Relaxed surfaces of Ir (P63/mmc)

Miller indices refer to the conventional cell with roughly a = 2.7 Å, c = 8.9 Å. A slab's termination, or an adsorbate's site, needn't be the most stable one. Unless it was free, the lattice is the bulk crystal's, which may come from another functional.

A (10-12) slab (Ir28), relaxed in r2SCAN:
28
Lattice="2.7208 0 0 0 10.0515 0 0 0 27.5013" pbc="T T F"
Ir 1.36 1.652 7.265
Ir 0 3.908 7.569
Ir 1.36 8.942 7.6
Ir 1.36 6.217 7.885
Ir 0 0.473 9.214
Ir 1.36 2.812 9.611
Ir 0 7.835 9.556
Ir 0 5.172 9.95
Ir 1.36 9.436 11.33
Ir 0 1.716 11.656
Ir 1.36 6.746 11.666
Ir 1.36 4.036 12.003
Ir 0 8.332 13.405
Ir 1.36 0.607 13.751
Ir 0 5.633 13.751
Ir 0 2.933 14.097
Ir 1.36 7.229 15.498
Ir 1.36 4.519 15.835
Ir 0 9.55 15.846
Ir 1.36 1.83 16.172
Ir 0 6.093 17.551
Ir 0 3.431 17.945
Ir 1.36 8.454 17.89
Ir 0 0.741 18.287
Ir 1.36 5.049 19.617
Ir 1.36 2.323 19.902
Ir 0 7.357 19.932
Ir 1.36 9.614 20.237

A (10-10) slab (Ir28), relaxed in r2SCAN:
28
Lattice="2.7208 0 0 0 8.8784 0 0 0 30.0284" pbc="T T F"
Ir 0 6.659 7.323
Ir 1.36 0.004 8.006
Ir 1.36 4.435 8.006
Ir 0 2.22 8.695
Ir 1.36 6.659 9.555
Ir 0 0.013 10.314
Ir 0 4.426 10.314
Ir 1.36 2.22 11.072
Ir 0 6.659 11.88
Ir 1.36 4.447 12.648
Ir 1.36 8.87 12.648
Ir 0 2.22 13.423
Ir 1.36 6.659 14.249
Ir 0 0 15.014
Ir 0 4.439 15.014
Ir 1.36 2.22 15.779
Ir 0 6.659 16.606
Ir 1.36 0.008 17.38
Ir 1.36 4.431 17.38
Ir 0 2.22 18.149
Ir 1.36 6.659 18.957
Ir 0 4.452 19.714
Ir 0 8.865 19.714
Ir 1.36 2.22 20.473
Ir 0 6.659 21.333
Ir 1.36 4.443 22.023
Ir 1.36 8.874 22.023
Ir 0 2.22 22.705

A (0001) slab (Ir8), relaxed in r2SCAN with the first 4 atoms held:
8
Lattice="2.7208 0 0 -1.3604 2.3563 0 0 0 29.8572" pbc="T T F"
Ir 0 1.571 11.599
Ir 0 0 13.819
Ir 1.36 0.785 16.038
Ir 0 0 18.258
Ir 1.36 0.785 7.231
Ir 0 0 9.394
Ir 0 1.571 20.46
Ir 0 0 22.645

A (10-13) slab (Ir56), relaxed in r2SCAN:
56
Lattice="2.7208 0 0 0 22.6974 0 0 0 27.2235" pbc="T T F"
Ir 0 0.022 7.354
Ir 0 2.782 7.459
Ir 1.36 14.145 7.468
Ir 1.36 4.942 8.157
Ir 0 16.306 8.167
Ir 0 7.163 8.891
Ir 1.36 18.491 8.863
Ir 1.36 21.156 8.929
Ir 0 9.872 9.09
Ir 0 12.572 9.092
Ir 1.36 1.293 9.188
Ir 0 3.49 9.979
Ir 1.36 14.804 9.962
Ir 1.36 5.739 10.716
Ir 0 17.065 10.733
Ir 1.36 8.439 10.835
Ir 0 19.775 10.796
Ir 1.36 11.149 10.965
Ir 0 22.474 10.99
Ir 1.36 2.001 11.774
Ir 0 13.35 11.764
Ir 0 4.236 12.54
Ir 1.36 15.58 12.522
Ir 0 6.959 12.694
Ir 1.36 18.302 12.689
Ir 1.36 21.002 12.827
Ir 0 9.668 12.869
Ir 0 0.538 13.612
Ir 1.36 11.886 13.612
Ir 1.36 2.77 14.396
Ir 0 14.105 14.354
Ir 1.36 5.471 14.535
Ir 0 16.814 14.53
Ir 1.36 8.193 14.702
Ir 0 19.536 14.684
Ir 1.36 21.771 15.45
Ir 0 10.422 15.459
Ir 0 1.299 16.234
Ir 1.36 12.623 16.258
Ir 0 3.998 16.428
Ir 1.36 15.334 16.388
Ir 0 6.707 16.49
Ir 1.36 18.034 16.507
Ir 0 20.282 17.245
Ir 1.36 8.969 17.262
Ir 1.36 22.48 18.036
Ir 0 11.201 18.131
Ir 0 13.901 18.133
Ir 1.36 2.616 18.295
Ir 0 16.61 18.333
Ir 1.36 5.282 18.361
Ir 0 7.466 19.056
Ir 1.36 18.831 19.067
Ir 1.36 9.628 19.755
Ir 0 20.991 19.764
Ir 0 1.053 19.869

A (10-13) slab (Ir28), relaxed in r2SCAN with the first 9 atoms held:
28
Lattice="2.7208 0 0 1.3604 11.3487 0 0 0 27.0699" pbc="T T F"
Ir 1.36 2.005 11.768
Ir 2.721 4.231 12.536
Ir 2.721 6.946 12.69
Ir 2.721 9.661 12.844
Ir 2.721 0.538 13.612
Ir 1.36 2.763 14.38
Ir 1.36 5.478 14.533
Ir 1.36 8.193 14.687
Ir 2.721 10.419 15.455
Ir 2.721 0.026 7.341
Ir 2.721 2.774 7.452
Ir 1.36 4.935 8.15
Ir 2.721 7.152 8.881
Ir 2.721 9.818 8.92
Ir 1.36 1.292 9.185
Ir 2.721 3.49 9.971
Ir 1.36 5.735 10.717
Ir 1.36 8.445 10.801
Ir 1.36 11.128 10.98
Ir 2.721 1.275 16.251
Ir 2.721 4.01 16.395
Ir 2.721 6.708 16.492
Ir 1.36 8.971 17.253
Ir 1.36 2.562 18.122
Ir 2.721 11.203 18.128
Ir 1.36 5.276 18.348
Ir 2.721 7.464 19.052
Ir 1.36 9.626 19.747

A (20-21) slab (Ir72), relaxed in r2SCAN:
72
Lattice="2.7208 0 0 0 35.8248 0 0 0 24.8311" pbc="T T F"
Ir 0 0.032 7.393
Ir 0 24.645 7.356
Ir 1.36 6.676 7.49
Ir 0 4.386 7.845
Ir 1.36 22.327 7.775
Ir 1.36 2.105 8.247
Ir 0 20.112 8.232
Ir 1.36 26.757 8.328
Ir 0 8.776 8.484
Ir 0 33.414 8.51
Ir 1.36 15.479 8.557
Ir 0 13.174 8.973
Ir 1.36 31.169 8.96
Ir 0 17.639 9.3
Ir 0 28.856 9.325
Ir 1.36 10.887 9.383
Ir 1.36 24.349 9.575
Ir 1.36 35.505 9.586
Ir 0 6.372 9.707
Ir 1.36 4.073 10.134
Ir 0 22.024 10.056
Ir 1.36 19.678 10.466
Ir 0 1.789 10.623
Ir 0 26.438 10.612
Ir 1.36 8.477 10.789
Ir 0 15.176 10.769
Ir 1.36 33.105 10.827
Ir 1.36 12.847 11.261
Ir 0 30.794 11.259
Ir 1.36 17.3 11.726
Ir 1.36 28.507 11.688
Ir 0 10.582 11.758
Ir 0 23.995 11.881
Ir 0 35.192 11.9
Ir 1.36 6.077 12.02
Ir 1.36 21.696 12.37
Ir 0 3.778 12.461
Ir 0 19.396 12.811
Ir 1.36 26.107 12.931
Ir 1.36 1.478 12.95
Ir 0 8.174 13.105
Ir 1.36 14.892 13.073
Ir 0 32.792 13.143
Ir 0 12.626 13.571
Ir 1.36 30.505 13.572
Ir 0 16.997 14.042
Ir 0 28.193 14.004
Ir 1.36 10.297 14.062
Ir 1.36 23.685 14.208
Ir 1.36 34.861 14.219
Ir 0 5.795 14.365
Ir 0 21.401 14.697
Ir 1.36 3.45 14.775
Ir 1.36 19.102 15.124
Ir 0 25.794 15.245
Ir 0 1.125 15.256
Ir 0 14.587 15.448
Ir 1.36 7.835 15.531
Ir 1.36 32.443 15.506
Ir 1.36 12.3 15.859
Ir 0 30.13 15.871
Ir 0 9.995 16.274
Ir 1.36 16.697 16.347
Ir 1.36 27.885 16.321
Ir 0 34.541 16.503
Ir 1.36 5.362 16.599
Ir 0 23.369 16.584
Ir 1.36 21.087 16.986
Ir 0 3.146 17.056
Ir 0 18.798 17.341
Ir 1.36 25.442 17.438
Ir 1.36 0.829 17.475

A (10-11) slab (Ir56), relaxed in r2SCAN:
56
Lattice="2.7208 0 0 0 18.3714 0 0 0 30.262" pbc="T T F"
Ir 0 0.001 7.356
Ir 0 15.801 8.172
Ir 1.36 6.595 8.255
Ir 0 4.257 8.36
Ir 1.36 13.487 8.373
Ir 1.36 1.943 8.471
Ir 0 11.216 8.576
Ir 0 8.622 9.317
Ir 1.36 17.746 9.484
Ir 0 6.018 10.41
Ir 1.36 15.233 10.427
Ir 1.36 3.643 10.575
Ir 0 12.879 10.609
Ir 1.36 10.501 10.733
Ir 0 1.326 10.8
Ir 1.36 7.986 11.657
Ir 0 17.152 11.743
Ir 1.36 5.44 12.655
Ir 0 14.606 12.679
Ir 0 3.101 12.845
Ir 1.36 12.27 12.849
Ir 1.36 0.731 13.044
Ir 0 9.929 13.015
Ir 0 7.392 13.936
Ir 1.36 16.548 14.039
Ir 0 4.82 14.942
Ir 1.36 13.999 14.957
Ir 1.36 2.477 15.131
Ir 0 11.663 15.131
Ir 0 0.135 15.32
Ir 1.36 9.327 15.305
Ir 1.36 6.778 16.223
Ir 0 15.934 16.326
Ir 1.36 4.223 17.218
Ir 0 13.397 17.247
Ir 0 1.854 17.417
Ir 1.36 11.057 17.413
Ir 0 8.72 17.583
Ir 1.36 17.886 17.607
Ir 0 6.175 18.519
Ir 1.36 15.341 18.605
Ir 0 3.629 19.462
Ir 1.36 12.825 19.529
Ir 1.36 1.312 19.687
Ir 0 10.447 19.653
Ir 1.36 8.094 19.835
Ir 0 17.308 19.852
Ir 1.36 5.58 20.777
Ir 0 14.704 20.945
Ir 0 12.111 21.686
Ir 1.36 3.012 21.791
Ir 0 0.698 21.902
Ir 1.36 9.84 21.889
Ir 1.36 16.731 22.007
Ir 0 7.526 22.089
Ir 0 4.954 22.906

A (20-23) slab (Ir80), relaxed in r2SCAN:
80
Lattice="2.7208 0 0 0 38.2241 0 0 0 25.2659" pbc="T T F"
Ir 0 0.005 7.34
Ir 1.36 11.793 7.745
Ir 0 30.965 7.712
Ir 0 14.052 7.816
Ir 1.36 33.242 7.779
Ir 0 35.562 7.846
Ir 1.36 16.408 7.968
Ir 0 28.262 8.335
Ir 1.36 9.112 8.388
Ir 1.36 1.814 8.653
Ir 0 4.139 8.824
Ir 0 20.956 8.778
Ir 1.36 23.23 8.819
Ir 1.36 6.445 8.925
Ir 0 25.581 8.899
Ir 0 18.279 9.279
Ir 1.36 37.346 9.367
Ir 0 10.865 9.825
Ir 1.36 30.007 9.78
Ir 0 32.358 9.938
Ir 1.36 13.214 9.962
Ir 0 15.588 10.043
Ir 1.36 34.721 10.012
Ir 0 8.223 10.446
Ir 1.36 27.362 10.39
Ir 1.36 19.995 10.844
Ir 0 0.906 10.901
Ir 1.36 3.239 10.957
Ir 0 22.391 10.971
Ir 0 5.605 11.091
Ir 1.36 24.756 11.059
Ir 1.36 17.372 11.543
Ir 0 36.479 11.533
Ir 0 29.123 12.011
Ir 1.36 10 12.057
Ir 0 12.346 12.127
Ir 1.36 31.465 12.105
Ir 1.36 14.697 12.202
Ir 0 33.827 12.189
Ir 0 26.507 12.615
Ir 1.36 7.359 12.651
Ir 1.36 0.039 13.077
Ir 0 19.17 13.064
Ir 1.36 21.521 13.139
Ir 0 2.402 13.161
Ir 0 23.866 13.209
Ir 1.36 4.744 13.255
Ir 0 16.495 13.723
Ir 1.36 35.612 13.733
Ir 0 9.11 14.207
Ir 1.36 28.262 14.175
Ir 1.36 11.475 14.295
Ir 0 30.628 14.308
Ir 0 13.871 14.422
Ir 1.36 32.96 14.365
Ir 1.36 25.643 14.82
Ir 0 6.505 14.876
Ir 1.36 18.278 15.222
Ir 1.36 1.509 15.328
Ir 0 20.653 15.304
Ir 0 37.37 15.254
Ir 1.36 23.002 15.441
Ir 0 3.86 15.486
Ir 0 34.745 15.899
Ir 1.36 15.587 15.987
Ir 0 27.421 16.341
Ir 1.36 8.286 16.367
Ir 0 10.637 16.447
Ir 1.36 29.728 16.442
Ir 1.36 12.911 16.488
Ir 0 32.052 16.613
Ir 1.36 5.604 16.931
Ir 0 24.755 16.878
Ir 0 17.458 17.298
Ir 1.36 19.815 17.45
Ir 1.36 36.528 17.42
Ir 0 0.625 17.487
Ir 0 22.073 17.521
Ir 1.36 2.902 17.554
Ir 1.36 33.862 17.926

A (20-23) slab (Ir40), relaxed in r2SCAN with the first 16 atoms held:
40
Lattice="2.7208 0 0 1.3604 19.112 0 0 0 24.8098" pbc="T T F"
Ir 1.36 10.02 10.444
Ir 2.721 12.373 10.535
Ir 1.36 14.726 10.626
Ir 1.36 7.377 11.082
Ir 1.36 0.029 11.538
Ir 2.721 2.381 11.63
Ir 1.36 4.734 11.721
Ir 2.721 16.498 12.177
Ir 2.721 9.149 12.633
Ir 1.36 11.502 12.724
Ir 2.721 13.854 12.815
Ir 2.721 6.506 13.271
Ir 1.36 18.269 13.728
Ir 1.36 1.51 13.819
Ir 2.721 3.863 13.91
Ir 1.36 15.626 14.366
Ir 1.36 1.83 7.249
Ir 2.72 4.092 7.335
Ir 1.36 6.454 7.502
Ir 2.721 18.249 7.892
Ir 2.721 10.949 8.344
Ir 1.361 13.22 8.386
Ir 2.721 15.568 8.472
Ir 2.72 8.313 8.832
Ir 2.721 0.889 9.324
Ir 1.36 3.235 9.471
Ir 2.721 5.617 9.572
Ir 1.36 17.349 9.953
Ir 1.36 8.264 14.817
Ir 2.721 10.619 14.886
Ir 1.36 12.981 15.038
Ir 1.361 5.644 15.436
Ir 2.721 17.419 15.886
Ir 2.721 0.622 15.97
Ir 1.36 2.944 16.136
Ir 2.721 14.763 16.441
Ir 2.721 7.419 16.971
Ir 1.36 9.746 17.052
Ir 2.721 12.024 17.103
Ir 2.721 4.749 17.466

A (20-21) slab (Ir36), relaxed in r2SCAN with the first 15 atoms held:
36
Lattice="2.7208 0 0 1.3604 17.9124 0 0 0 24.7337" pbc="T T F"
Ir 2.721 1.787 10.566
Ir 1.36 8.491 10.664
Ir 2.721 15.196 10.761
Ir 1.36 12.892 11.248
Ir 2.721 10.588 11.734
Ir 1.36 17.292 11.832
Ir 1.36 6.084 11.929
Ir 2.721 3.781 12.416
Ir 1.36 1.477 12.902
Ir 2.721 8.181 12.999
Ir 1.36 14.886 13.097
Ir 2.721 12.582 13.583
Ir 1.36 10.278 14.07
Ir 2.721 16.983 14.167
Ir 2.721 5.774 14.265
Ir 2.721 0.028 7.331
Ir 1.36 6.692 7.409
Ir 2.721 4.393 7.786
Ir 1.36 2.107 8.186
Ir 2.721 8.813 8.388
Ir 1.36 15.486 8.454
Ir 2.721 13.234 8.942
Ir 1.36 10.92 9.352
Ir 2.721 17.589 9.519
Ir 2.721 6.38 9.62
Ir 1.36 4.071 10.076
Ir 1.36 3.451 14.722
Ir 2.721 1.143 15.214
Ir 1.36 7.82 15.432
Ir 2.721 14.562 15.461
Ir 1.36 12.277 15.869
Ir 2.721 9.955 16.264
Ir 1.36 5.377 16.518
Ir 1.36 16.66 16.455
Ir 2.721 3.168 17.007
Ir 1.36 0.851 17.434

A (30-31) slab (Ir56), relaxed in r2SCAN with the first 21 atoms held:
56
Lattice="2.7208 0 0 1.3604 26.7391 0 0 0 25.6643" pbc="T T F"
Ir 2.721 12.85 10.876
Ir 1.36 23.974 11.072
Ir 2.721 17.272 11.267
Ir 1.36 10.57 11.463
Ir 2.721 21.694 11.659
Ir 2.721 6.079 11.854
Ir 2.721 26.116 12.05
Ir 1.36 19.414 12.245
Ir 1.36 3.799 12.441
Ir 2.721 14.923 12.637
Ir 1.36 8.221 12.832
Ir 2.721 1.519 13.028
Ir 1.36 12.643 13.223
Ir 2.721 23.767 13.419
Ir 1.36 17.065 13.615
Ir 2.721 10.363 13.81
Ir 1.36 21.487 14.006
Ir 1.36 5.872 14.201
Ir 1.36 25.909 14.397
Ir 2.721 19.207 14.592
Ir 2.721 3.591 14.788
Ir 2.721 6.508 7.308
Ir 1.36 4.216 7.829
Ir 2.721 15.329 8.089
Ir 1.36 8.654 8.19
Ir 2.721 2.029 8.408
Ir 1.36 13.052 8.576
Ir 2.721 24.182 8.859
Ir 1.36 17.481 8.971
Ir 2.721 10.789 9.08
Ir 1.36 21.89 9.364
Ir 1.36 6.321 9.54
Ir 1.36 26.352 9.603
Ir 2.721 19.627 9.869
Ir 2.721 4.024 10.124
Ir 1.36 15.131 10.315
Ir 2.721 8.457 10.497
Ir 1.36 1.692 10.662
Ir 1.36 14.715 14.986
Ir 2.721 8 15.168
Ir 1.36 1.316 15.354
Ir 2.721 12.459 15.57
Ir 1.36 23.54 15.814
Ir 2.721 16.869 15.94
Ir 1.36 10.162 16.118
Ir 2.721 21.245 16.324
Ir 2.721 5.658 16.58
Ir 2.721 25.686 16.687
Ir 1.36 19.018 16.911
Ir 1.36 3.391 17.088
Ir 2.721 14.499 17.376
Ir 1.36 7.803 17.468
Ir 2.721 1.108 17.576
Ir 1.36 12.232 17.873
Ir 1.36 16.612 18.141
Ir 2.721 9.957 18.346

A (30-32) slab (Ir56), relaxed in r2SCAN:
56
Lattice="2.7208 0 0 0 27.0488 0 0 0 25.1477" pbc="T T F"
Ir 0 6.279 7.304
Ir 1.36 3.95 7.638
Ir 0 17.485 7.739
Ir 0 1.719 8.018
Ir 1.36 24.158 8.096
Ir 1.36 8.352 8.355
Ir 0 21.836 8.371
Ir 1.36 19.529 8.671
Ir 0 14.997 8.764
Ir 0 26.259 9.017
Ir 1.36 12.735 9.139
Ir 0 10.411 9.423
Ir 1.36 5.899 9.512
Ir 0 3.561 9.908
Ir 1.36 17.046 9.918
Ir 1.36 1.205 10.237
Ir 0 23.757 10.292
Ir 0 7.945 10.625
Ir 1.36 21.409 10.623
Ir 0 19.116 11.031
Ir 1.36 14.602 11.069
Ir 0 12.274 11.424
Ir 1.36 25.812 11.412
Ir 0 5.455 11.805
Ir 1.36 9.971 11.774
Ir 1.36 3.136 12.21
Ir 0 16.648 12.218
Ir 0 0.815 12.569
Ir 1.36 23.36 12.579
Ir 1.36 7.527 12.929
Ir 0 21.039 12.938
Ir 1.36 18.721 13.342
Ir 0 14.204 13.373
Ir 1.36 11.901 13.724
Ir 0 25.412 13.736
Ir 1.36 5.059 14.117
Ir 0 9.573 14.078
Ir 0 2.766 14.525
Ir 1.36 16.231 14.522
Ir 1.36 0.418 14.856
Ir 0 22.97 14.911
Ir 0 7.13 15.23
Ir 1.36 20.614 15.239
Ir 0 18.276 15.635
Ir 1.36 13.765 15.725
Ir 0 11.441 16.008
Ir 1.36 24.965 16.131
Ir 1.36 9.178 16.384
Ir 0 4.646 16.476
Ir 1.36 2.339 16.777
Ir 0 15.823 16.793
Ir 0 0.017 17.052
Ir 1.36 22.456 17.129
Ir 1.36 6.69 17.409
Ir 0 20.225 17.51
Ir 1.36 17.896 17.843
